Relaxed structures: Fm-3m NaBr(110) on Fd-3m Ge(110)

1 cell of NaBr(110) on 1 of Ge(110), with [1-10] along [1-10]; the film is strained by −3.9% and −3.9% in the plane and +3.2% along its normal. The learned potential PET-MAD placed the film on the substrate, for up to three pairs of terminations. DFT then relaxed up to 6 Å on each side of the interface, with the rest of the substrate held and the rest of the film rigid, and the same atoms of each slab alone.

The interface (9 Br, 22 Ge, 2 H and 9 Na atoms), relaxed in r2SCAN+rVV10:
42
Lattice="4.0008 0 0 0 5.658 0 0 0 56" pbc="T T F"
H 0.011 1.942 7.596
H 2.002 5.136 7.592
Ge 0.004 2.852 8.838
Ge 2.004 4.229 8.838
Ge 2.004 0.001 10.809
Ge 0.004 1.418 10.809
Ge 0.002 2.829 12.812
Ge 2.003 4.246 12.811
Ge 2 0 14.812
Ge 0 1.415 14.812
Ge 0 2.829 16.813
Ge 2 4.244 16.813
Ge 2 0 18.813
Ge 0 1.415 18.813
Ge 0 2.829 20.813
Ge 2 4.244 20.813
Ge 2 0 22.814
Ge 0 1.415 22.814
Ge 0.001 2.835 24.813
Ge 2.001 4.251 24.819
Ge 0.001 1.374 26.8
Ge 2.001 5.623 26.842
Ge 0.002 3.101 28.52
Ge 2.002 4.462 29.02
Br 0.002 2.007 31.061
Na 0.004 4.883 31.309
Na 2.004 2.052 33.261
Br 2.005 4.879 33.393
Br 0.005 2.045 35.444
Na 0.005 4.874 35.519
Na 2.006 2.044 37.633
Br 2.006 4.873 37.633
Br 0.005 2.044 39.782
Na 0.005 4.873 39.782
Na 2.006 2.044 41.931
Br 2.006 4.873 41.931
Na 0.003 4.872 44.034
Br 0.008 2.042 44.099
Br 2.002 4.871 46.174
Na 2.014 2.042 46.323
Na 3.998 4.871 48.194
Br 0.014 2.041 48.449

The strained slab of Fm-3m NaBr(110) alone (9 Br and 9 Na atoms), relaxed in r2SCAN+rVV10:
18
Lattice="4.0008 0 0 0 5.658 0 0 0 30.72" pbc="T T F"
Br 0.015 2.04 6.694
Na 0.005 4.869 6.947
Na 2.014 2.041 8.818
Br 2.009 4.869 8.967
Br 0.012 2.04 11.045
Na 0.009 4.87 11.104
Na 2.011 2.042 13.211
Br 2.011 4.871 13.211
Br 0.011 2.042 15.359
Na 0.011 4.871 15.359
Na 2.011 2.042 17.508
Br 2.011 4.871 17.508
Na 0.009 4.87 19.611
Br 0.014 2.04 19.677
Br 2.008 4.869 21.751
Na 2.019 2.041 21.901
Na 0.003 4.869 23.771
Br 0.019 2.04 24.026
